Relaxed structures from a DFT study of an interstitial N2 molecule in amorphous In-Ga-Zn oxide (In:Ga:Zn = 2:1:3)

They can include metastable forms and reference structures, such as a clean host or a free molecule. Learned potentials proposed many of the starting structures, and made any amorphous part.

A periodic cell (Ga12In24N2O90Zn36), relaxed in r2SCAN:
164
Lattice="12.7144 0 0 0 12.7144 0 0 0 12.7144" pbc="T T T"
O 1.763 3.237 0.09
Zn 10.206 11.006 0.153
O 12.182 11.217 0.321
O 11.863 1.486 0.641
Zn 12.632 9.256 0.625
O 9.153 0.022 0.653
Zn 7.856 9.056 0.67
Zn 5.295 11.152 0.849
O 5.835 0.264 1.04
Zn 9.941 1.848 1.011
O 1.802 9.232 0.987
In 3.462 4.16 1.091
O 2.324 5.953 1.084
Zn 4.628 7.352 1.102
Zn 10.13 7.404 1.11
O 1.924 0.502 1.238
Ga 0.147 12.691 1.224
Zn 0.239 2.97 1.34
O 9.718 9.407 1.297
O 11.734 4.544 1.378
In 7.141 5.744 1.417
O 6.561 7.757 1.351
Ga 0.434 5.944 1.457
O 12.073 7.552 1.518
O 7.112 10.598 1.631
O 5.078 5.451 1.807
O 9.044 5.99 2.117
In 7.564 12.643 2.188
O 4.28 10.441 2.406
Zn 2.485 1.433 2.919
O 9.77 2.331 2.899
In 2.57 9.241 2.884
O 12.264 12.467 2.947
O 6.955 1.795 3
O 3.618 3.261 2.959
O 4.353 7.863 3.043
In 6.096 9.192 3.01
O 0.972 2.718 3.102
In 10.451 4.451 3.065
O 0.549 5.633 3.333
In 9.318 10.064 3.433
Zn 10.669 0.717 3.505
Zn 12.073 7.827 3.539
Ga 4.878 6.138 3.567
O 7.983 8.518 3.618
O 9.109 12.16 3.565
Zn 5.176 2.233 3.845
In 2.11 4.439 3.928
O 3.928 0.795 3.985
O 1.179 8.265 4.001
O 10.75 6.381 4.141
Ga 8.076 2.626 4.151
O 6.55 5.955 4.227
In 8.587 6.65 4.311
O 6.212 10.842 4.285
In 4.182 11.543 4.328
O 8.716 4.377 4.416
O 10.998 9.264 4.354
O 2.173 10.816 4.37
Zn 0.015 2.488 4.793
O 3.659 5.563 4.762
In 0.402 11.94 4.767
O 11.297 3.679 4.919
O 1.241 1.102 5.318
O 11.231 0.308 5.395
O 6.243 2.93 5.364
In 12.17 5.608 5.518
O 8.749 1.887 5.718
O 8.774 10.406 5.713
O 1.115 4.246 5.801
Zn 6.355 4.789 5.907
In 1.448 8.997 5.915
In 9.177 12.484 5.917
Ga 6.806 10.685 6.013
Zn 3.864 6.852 6.188
O 8.894 7.387 6.284
O 3.481 8.702 6.28
In 10.256 8.959 6.285
O 0.056 10.584 6.282
In 9.6 3.821 6.37
O 4.606 11.235 6.377
O 0.102 7.337 6.487
O 7.182 12.412 6.597
Zn 6.721 1.589 6.736
Ga 1.908 1.54 6.948
O 6.309 9.128 6.957
Zn 11.561 1.052 7.134
O 5.504 6.195 7.055
O 7.916 4.877 7.196
O 3.074 2.932 7.281
O 11.041 5.106 7.317
Ga 2.06 4.434 7.365
In 7.283 7.249 7.644
Ga 4.578 9.497 7.597
O 2.774 6.093 7.69
Ga 4.222 12.341 7.779
O 2.442 0.079 7.932
O 10.482 2.631 7.926
O 10.036 12.697 7.943
O 0.353 1.832 7.988
Ga 12.603 10.338 8.087
O 5.168 1.147 8.235
O 1.253 9.108 8.202
O 10.917 9.546 8.181
N 8.352 10.613 8.365
In 0.723 6.94 8.456
O 7.691 2.034 8.581
Zn 11.962 3.643 8.638
Zn 10.062 5.952 8.707
Zn 7.3 4.014 8.805
O 0.869 4.725 8.785
Ga 9.404 1.505 8.853
N 7.563 10.05 8.878
O 4.569 10.938 8.898
Zn 4.04 2.603 9.02
In 4.461 6.096 9.035
O 8.939 7.512 9.148
O 4.233 8.338 9.123
Zn 1.168 0.638 9.392
O 5.407 4.031 9.354
O 12.462 11.626 9.359
Zn 6.474 0.837 9.618
O 11.619 6.905 9.595
Zn 10.501 11.769 9.634
O 6.326 6.881 9.665
Zn 2.507 9.069 9.709
O 8.781 4.737 10.004
O 2.426 2.356 10.113
In 10.461 8.677 10.101
O 1.706 7.37 10.325
O 10.057 0.927 10.515
O 12.025 3.434 10.695
Zn 4.141 11.463 10.68
O 7.179 12.181 10.695
In 1.426 4.123 10.811
O 3.428 5.147 10.824
Zn 5.448 8.457 10.83
In 8.016 6.605 10.891
O 9.694 10.547 10.947
O 2.31 10.558 10.938
Zn 7.616 10.447 11.043
Zn 12.694 7.332 11.246
Zn 0.434 11.07 11.199
O 0.686 0.464 11.254
Zn 11.763 1.602 11.348
Zn 5.22 4.33 11.29
O 4.266 0.538 11.364
O 7.025 1.985 11.415
O 12.123 9.139 11.394
Zn 8.063 3.62 11.516
O 7.421 8.648 11.524
Zn 8.444 0.552 11.655
Zn 2.585 6.579 11.891
O 4.983 10.235 11.923
In 2.458 1.349 12.047
In 10.949 4.788 12.015
O 9.881 6.674 12.011
O 6.881 5.159 12.135
O 0.248 5.667 12.122
O 4.07 7.778 12.107
Ga 5.559 1.405 12.401
Zn 3.151 9.559 12.432
O 4.659 3 12.601
O 9.557 3.364 12.636

A periodic cell (Ga12In24N2O90Zn36), relaxed in HSE06:
164
Lattice="12.7144 0 0 0 12.7144 0 0 0 12.7144" pbc="T T T"
O 1.781 3.231 0.081
Zn 10.219 10.992 0.147
O 12.19 11.217 0.321
O 9.162 0.027 0.638
O 11.88 1.485 0.64
Zn 12.643 9.249 0.625
Zn 7.842 9.058 0.681
Zn 5.307 11.168 0.855
O 5.873 0.275 1.017
Zn 9.962 1.847 1.024
O 1.804 9.233 1.005
In 3.47 4.158 1.091
O 2.323 5.93 1.087
Zn 4.616 7.353 1.12
Zn 10.137 7.391 1.105
O 1.917 0.509 1.224
Ga 0.147 12.688 1.23
Zn 0.256 2.969 1.338
O 9.71 9.401 1.294
O 11.736 4.539 1.405
In 7.137 5.767 1.408
O 6.551 7.764 1.359
Ga 0.435 5.946 1.472
O 12.072 7.548 1.532
O 7.119 10.607 1.647
O 5.088 5.46 1.813
O 9.028 5.982 2.126
In 7.586 12.653 2.163
O 4.286 10.438 2.397
Zn 2.503 1.445 2.897
O 9.79 2.325 2.904
In 2.569 9.269 2.891
O 6.978 1.785 2.997
O 3.628 3.289 2.958
In 6.091 9.199 3.01
O 12.277 12.471 2.953
O 1.005 2.741 3.095
In 10.448 4.447 3.081
O 4.355 7.875 3.057
O 0.569 5.65 3.343
In 9.296 10.058 3.417
Zn 10.664 0.691 3.526
O 9.102 12.139 3.546
Ga 4.89 6.151 3.568
Zn 12.059 7.834 3.556
O 7.976 8.514 3.609
Zn 5.193 2.237 3.833
In 2.127 4.464 3.925
O 3.945 0.801 3.955
O 1.153 8.332 4.001
Ga 8.087 2.617 4.151
O 6.556 5.96 4.231
O 10.746 6.368 4.159
In 8.582 6.649 4.304
O 6.18 10.824 4.291
O 2.194 10.859 4.321
In 4.184 11.559 4.314
O 8.722 4.367 4.414
O 10.942 9.249 4.377
Zn 0.055 2.52 4.776
O 3.664 5.587 4.755
In 0.421 11.936 4.76
O 11.305 3.677 4.919
O 1.223 1.095 5.324
O 11.217 0.254 5.403
O 6.256 2.925 5.358
In 12.172 5.589 5.523
O 8.77 1.879 5.707
O 8.722 10.425 5.708
O 1.13 4.235 5.789
Zn 6.385 4.792 5.898
In 1.449 8.954 5.933
In 9.159 12.48 5.917
Ga 6.748 10.708 6.021
Zn 3.874 6.842 6.214
O 8.842 7.389 6.28
O 3.47 8.695 6.311
In 10.148 8.981 6.276
O 0.137 10.587 6.276
In 9.606 3.814 6.364
O 4.617 11.253 6.368
O 0.222 7.246 6.485
O 7.173 12.424 6.589
Zn 6.717 1.595 6.739
Ga 1.895 1.538 6.944
O 6.292 9.142 6.98
Zn 11.543 1.042 7.119
O 5.523 6.194 7.069
O 7.931 4.854 7.185
O 3.06 2.923 7.28
O 11.032 5.103 7.312
Ga 2.061 4.431 7.359
Ga 4.564 9.486 7.622
O 2.806 6.061 7.717
In 7.26 7.269 7.656
Ga 4.213 12.34 7.776
O 2.442 0.087 7.924
O 10.483 2.629 7.917
O 10.012 12.697 7.94
O 0.34 1.819 7.977
O 10.913 9.534 8.124
Ga 12.599 10.325 8.06
O 1.222 9.079 8.217
O 5.16 1.134 8.251
N 8.345 10.611 8.364
In 0.73 6.917 8.473
O 7.692 2.038 8.575
Zn 11.968 3.632 8.638
Zn 10.044 5.95 8.705
Ga 9.4 1.511 8.838
Zn 7.297 4.022 8.799
O 0.876 4.715 8.785
N 7.53 10.091 8.868
O 4.519 10.932 8.894
Zn 4.035 2.604 9.009
In 4.479 6.09 9.045
O 4.228 8.327 9.144
O 8.937 7.534 9.151
O 12.452 11.594 9.347
Zn 1.166 0.638 9.377
O 5.402 4.036 9.358
Zn 6.487 0.846 9.619
O 11.609 6.92 9.572
Zn 10.509 11.8 9.637
O 6.335 6.884 9.67
Zn 2.488 9.049 9.715
O 8.76 4.753 9.995
O 2.425 2.358 10.117
In 10.479 8.7 10.051
O 1.681 7.355 10.341
O 10.056 0.94 10.5
O 12.039 3.447 10.7
Zn 4.128 11.459 10.689
O 7.188 12.186 10.697
In 1.436 4.118 10.81
O 3.429 5.147 10.828
In 8.029 6.617 10.887
Zn 5.444 8.461 10.855
O 2.3 10.541 10.944
O 9.71 10.544 10.927
Zn 7.653 10.457 11.049
O 0.677 0.463 11.231
Zn 12.658 7.309 11.239
Zn 0.43 11.065 11.191
Zn 11.759 1.615 11.349
Zn 5.229 4.337 11.293
O 4.244 0.538 11.393
O 7.018 2.002 11.409
O 12.093 9.121 11.405
Zn 8.075 3.639 11.527
O 7.424 8.655 11.528
Zn 8.443 0.576 11.648
Zn 2.589 6.576 11.894
O 4.973 10.244 11.935
In 2.433 1.342 12.036
In 10.966 4.771 12.046
O 9.875 6.622 12.029
O 6.899 5.177 12.14
O 0.242 5.661 12.142
O 4.061 7.784 12.126
Ga 5.553 1.418 12.394
Zn 3.146 9.564 12.443
O 4.688 3.022 12.619
O 9.588 3.33 12.603
